Relaxed point defects in NaSiBe5Li5Sn4Cu4S20 (I-4)

Each is one defect in a periodic cell, named by the atoms that it adds and removes. Nearby atoms may have rearranged, and its site needn't be the most stable one. Unless it was free, the lattice is the bulk crystal's, which may come from another functional.

Ni in place of one Cu atom (Be10Cu7Li10Na2NiS40Si2Sn8, charge +1, atomic moments summing to 1.8 μB), loosely relaxed in r2SCAN:
80
Lattice="0 0 10.3291 12.1382 0 0 0 12.1382 0" pbc="T T T"
Sn 10.935 3.596 -0.001
Li 2.503 4.812 0.018
Li 9.649 7.332 0.004
Sn 1.171 8.499 0.006
Na 0.002 12.124 0.025
S 5.468 1.992 1.342
S 4.454 5.456 1.26
S 7.699 6.703 1.265
S 6.688 10.141 1.331
S 9.192 2.842 1.47
S 0.632 4.261 1.513
S 11.535 7.76 1.471
S 2.912 9.338 1.458
S 1.951 0.629 1.597
S 10.179 11.558 1.565
Be 4.949 3.714 2.423
Cu 8.513 4.851 2.465
Cu 3.628 7.327 2.454
Be 7.236 8.451 2.459
Be 0.009 6.053 2.606
Li 6.073 12.122 2.578
Be 9.701 1.144 2.659
Cu 10.899 9.663 2.681
Be 2.376 10.983 2.723
Ni 1.254 2.43 2.862
S 6.629 4.143 3.599
S 5.508 8.014 3.586
S 3.252 3.188 3.674
S 10.414 5.449 3.685
S 1.732 6.706 3.669
S 8.907 8.991 3.696
S 8.046 0.619 3.829
S 4.078 11.514 3.823
S 11.466 1.588 3.879
S 0.62 10.505 3.874
Li 10.847 3.582 5.148
Li 3.601 1.26 5.173
Sn 7.245 2.433 5.186
Sn 2.426 4.965 5.179
Na 6.092 6.094 5.18
Sn 9.713 7.254 5.151
Li 1.266 8.568 5.156
Sn 4.897 9.704 5.185
Li 8.549 10.866 5.176
Si 0.003 12.095 5.182
S 1.634 0.63 6.415
S 10.503 11.512 6.434
S 0.618 4.061 6.477
S 11.525 8.061 6.503
S 5.45 1.734 6.641
S 8.998 3.222 6.634
S 3.138 8.909 6.63
S 6.675 10.415 6.648
S 4.143 5.5 6.737
S 8.037 6.626 6.758
Cu 9.69 1.228 7.628
Be 1.169 2.378 7.625
Be 10.975 9.751 7.631
Cu 2.444 10.904 7.625
Be 6.061 0.005 7.747
Li 0.005 6.062 7.736
Cu 4.854 3.621 7.864
Be 8.47 4.894 7.871
Be 3.683 7.235 7.858
Cu 7.294 8.515 7.853
S 11.588 1.911 8.748
S 7.791 0.618 8.84
S 0.559 10.207 8.755
S 2.837 2.951 8.852
S 9.299 9.207 8.851
S 4.324 11.527 8.856
S 6.706 4.447 9.049
S 10.175 5.431 9.004
S 1.989 6.689 8.99
S 5.44 7.695 9.038
Sn 3.687 1.22 10.277
Li 7.34 2.493 10.293
Si 6.082 6.08 10.313
Li 4.805 9.643 10.308
Sn 8.483 10.953 10.289

Ni in place of one Cu atom (Be10Cu7Li10Na2NiS40Si2Sn8, charge +3, atomic moments summing to 3.5 μB), loosely relaxed in r2SCAN:
80
Lattice="0 0 10.3291 12.1382 0 0 0 12.1382 0" pbc="T T T"
Sn 10.949 3.605 0.007
Li 2.503 4.806 0.017
Li 9.655 7.332 0.017
Sn 1.18 8.485 0.018
Na 12.136 12.119 0.005
S 5.463 1.993 1.327
S 4.455 5.457 1.265
S 7.699 6.706 1.273
S 6.676 10.144 1.321
S 9.196 2.826 1.48
S 0.639 4.255 1.508
S 11.537 7.771 1.48
S 2.915 9.342 1.469
S 1.938 0.631 1.59
S 10.172 11.552 1.559
Be 4.942 3.704 2.418
Cu 8.505 4.824 2.45
Cu 3.642 7.329 2.443
Be 7.233 8.464 2.446
Be 0.013 6.053 2.603
Li 6.068 12.129 2.574
Be 9.696 1.132 2.677
Cu 10.904 9.68 2.693
Be 2.379 10.992 2.731
Ni 1.254 2.43 2.857
S 6.632 4.136 3.596
S 5.504 8.026 3.58
S 3.252 3.181 3.672
S 10.408 5.441 3.668
S 1.739 6.699 3.668
S 8.901 8.993 3.688
S 8.042 0.611 3.84
S 4.076 11.532 3.833
S 11.469 1.587 3.879
S 0.629 10.505 3.882
Li 10.846 3.582 5.146
Sn 9.721 7.253 5.141
Li 3.6 1.27 5.187
Sn 7.255 2.42 5.189
Sn 2.427 4.951 5.176
Na 6.09 6.098 5.176
Li 1.273 8.562 5.151
Sn 4.882 9.722 5.18
Li 8.544 10.86 5.177
Si 0.005 12.099 5.179
S 1.626 0.635 6.424
S 10.504 11.507 6.434
S 0.61 4.077 6.468
S 11.533 8.05 6.484
S 5.455 1.741 6.651
S 9.003 3.228 6.652
S 4.139 5.52 6.747
S 3.136 8.907 6.65
S 6.674 10.407 6.652
S 8.045 6.621 6.765
Cu 9.701 1.225 7.615
Be 1.163 2.398 7.602
Be 10.972 9.733 7.605
Cu 2.434 10.896 7.626
Be 6.059 0.006 7.744
Li 0.007 6.066 7.745
Cu 4.849 3.644 7.862
Be 8.482 4.896 7.898
Be 3.675 7.24 7.888
Cu 7.312 8.502 7.855
S 11.585 1.924 8.732
S 0.555 10.183 8.742
S 7.798 0.612 8.834
S 2.831 2.957 8.827
S 9.305 9.199 8.839
S 4.321 11.534 8.851
S 10.181 5.436 9.022
S 1.99 6.684 9.005
S 5.448 7.698 9.043
S 6.71 4.447 9.053
Sn 3.667 1.229 10.28
Li 7.338 2.485 10.295
Si 6.087 6.078 10.318
Li 4.795 9.652 10.305
Sn 8.473 10.944 10.294

Ni in place of one Cu atom (Be10Cu7Li10Na2NiS40Si2Sn8, charge -1, atomic moments summing to 1.7 μB), loosely relaxed in r2SCAN:
80
Lattice="0 0 10.3291 12.1382 0 0 0 12.1382 0" pbc="T T T"
Li 7.292 2.468 -0.001
Li 2.493 4.777 0.025
Li 9.667 7.318 0
Sn 1.187 8.531 0.001
Na 0.125 0.044 0.054
Sn 10.994 3.611 0.056
S 7.706 6.696 1.246
S 5.413 2.009 1.328
S 4.459 5.451 1.26
S 6.697 10.149 1.344
S 9.212 2.842 1.459
S 0.613 4.335 1.537
S 11.532 7.813 1.457
S 2.92 9.348 1.46
S 10.213 11.597 1.536
S 1.826 0.585 1.9
Be 4.96 3.676 2.439
Cu 3.622 7.321 2.427
Be 7.236 8.443 2.448
Li 6.007 0.039 2.545
Cu 8.524 4.835 2.466
Be 0.018 6.085 2.569
Be 9.717 1.155 2.684
Cu 10.905 9.715 2.685
Ni 1.202 2.504 2.818
Be 2.309 10.982 2.796
S 6.643 4.173 3.619
S 5.513 8.001 3.566
S 3.243 3.184 3.676
S 10.419 5.474 3.665
S 1.739 6.704 3.672
S 8.921 8.984 3.675
S 8.018 0.62 3.795
S 11.433 1.623 3.907
S 4.071 11.485 3.858
S 0.572 10.458 3.976
Li 10.847 3.594 5.112
Sn 2.419 4.905 5.118
Sn 9.732 7.266 5.144
Li 8.609 10.884 5.111
Si 12.11 0.006 5.18
Li 3.555 1.274 5.154
Sn 7.244 2.435 5.172
Na 6.073 6.115 5.189
Li 1.262 8.53 5.19
Sn 4.923 9.664 5.193
S 1.6 0.65 6.435
S 0.592 4.109 6.437
S 11.51 8.045 6.536
S 10.495 11.503 6.463
S 5.464 1.703 6.62
S 9.01 3.207 6.62
S 3.153 8.87 6.6
S 6.787 10.366 6.56
S 4.119 5.511 6.719
S 8.051 6.606 6.752
Be 1.19 2.462 7.635
Be 10.976 9.761 7.649
Cu 2.487 10.937 7.607
Cu 9.713 1.227 7.669
Be 6.101 12.066 7.694
Cu 4.819 3.586 7.847
Li 0.008 6.042 7.759
Be 3.691 7.229 7.846
Cu 7.306 8.5 7.845
Be 8.481 4.867 7.872
S 0.579 10.23 8.745
S 4.453 11.405 8.702
S 7.805 0.603 8.84
S 11.604 1.956 8.768
S 2.815 3.003 8.816
S 9.304 9.206 8.877
S 6.702 4.433 9.034
S 10.17 5.408 9.011
S 1.997 6.701 9.002
S 5.449 7.695 9.039
Sn 3.504 1.071 10.319
Si 6.075 6.063 10.306
Li 4.815 9.678 10.275
Sn 8.49 10.965 10.306

Ni in place of one Cu atom (Be10Cu7Li10Na2NiS40Si2Sn8, atomic moments summing to 0.9 μB), relaxed in r2SCAN:
80
Lattice="0 0 10.3291 12.1382 0 0 0 12.1382 0" pbc="T T T"
Sn 10.971 3.637 0.029
Li 2.484 4.794 0.034
Sn 1.178 8.494 0.007
Na 0.037 12.135 0.044
S 5.468 1.988 1.331
S 4.455 5.439 1.261
S 7.7 6.699 1.262
S 6.693 10.141 1.33
S 9.204 2.84 1.464
S 0.615 4.323 1.524
S 11.521 7.792 1.467
S 2.934 9.293 1.454
S 1.971 0.575 1.637
S 10.187 11.574 1.565
Be 4.924 3.689 2.445
Cu 8.517 4.844 2.466
Cu 3.625 7.293 2.46
Be 7.238 8.448 2.461
Be -0.001 6.073 2.582
Li 6.073 12.129 2.576
Be 9.744 1.162 2.684
Ni 1.248 2.428 2.7
Cu 10.91 9.686 2.684
Be 2.396 10.951 2.705
S 3.222 3.146 3.636
S 6.628 4.134 3.595
S 5.514 7.999 3.587
S 10.411 5.46 3.684
S 1.725 6.697 3.68
S 8.911 9.001 3.694
S 8.057 0.62 3.822
S 11.518 1.615 3.845
S 4.09 11.491 3.824
S 0.635 10.499 3.882
Li 3.572 1.263 5.139
Li 10.879 3.565 5.123
Sn 2.424 4.886 5.122
Sn 9.717 7.252 5.148
Si 0.009 12.133 5.144
Sn 7.247 2.427 5.178
Na 6.073 6.07 5.183
Li 1.271 8.559 5.159
Sn 4.905 9.696 5.187
Li 8.566 10.876 5.177
S 1.631 0.628 6.422
S 10.521 11.52 6.425
S 0.625 4.06 6.484
S 11.521 8.062 6.508
S 5.443 1.723 6.628
S 9.007 3.224 6.622
S 3.145 8.904 6.634
S 6.692 10.412 6.645
S 4.117 5.486 6.728
S 8.026 6.626 6.746
Cu 9.701 1.232 7.63
Be 1.169 2.375 7.631
Be 10.98 9.765 7.626
Cu 2.448 10.911 7.628
Be 6.064 0.002 7.742
Li 0.009 6.055 7.729
Cu 4.839 3.61 7.861
Be 8.47 4.895 7.86
Be 3.681 7.218 7.852
Cu 7.299 8.515 7.856
S 7.796 0.618 8.837
S 11.588 1.926 8.769
S 0.562 10.208 8.757
S 2.84 2.924 8.872
S 9.304 9.213 8.851
S 4.34 11.521 8.851
S 6.705 4.442 9.042
S 10.167 5.435 8.989
S 1.987 6.68 8.987
S 5.44 7.684 9.039
Sn 3.647 1.172 10.323
Li 7.344 2.493 10.297
Si 6.077 6.067 10.316
Li 9.651 7.331 10.325
Li 4.81 9.638 10.301
Sn 8.494 10.96 10.298
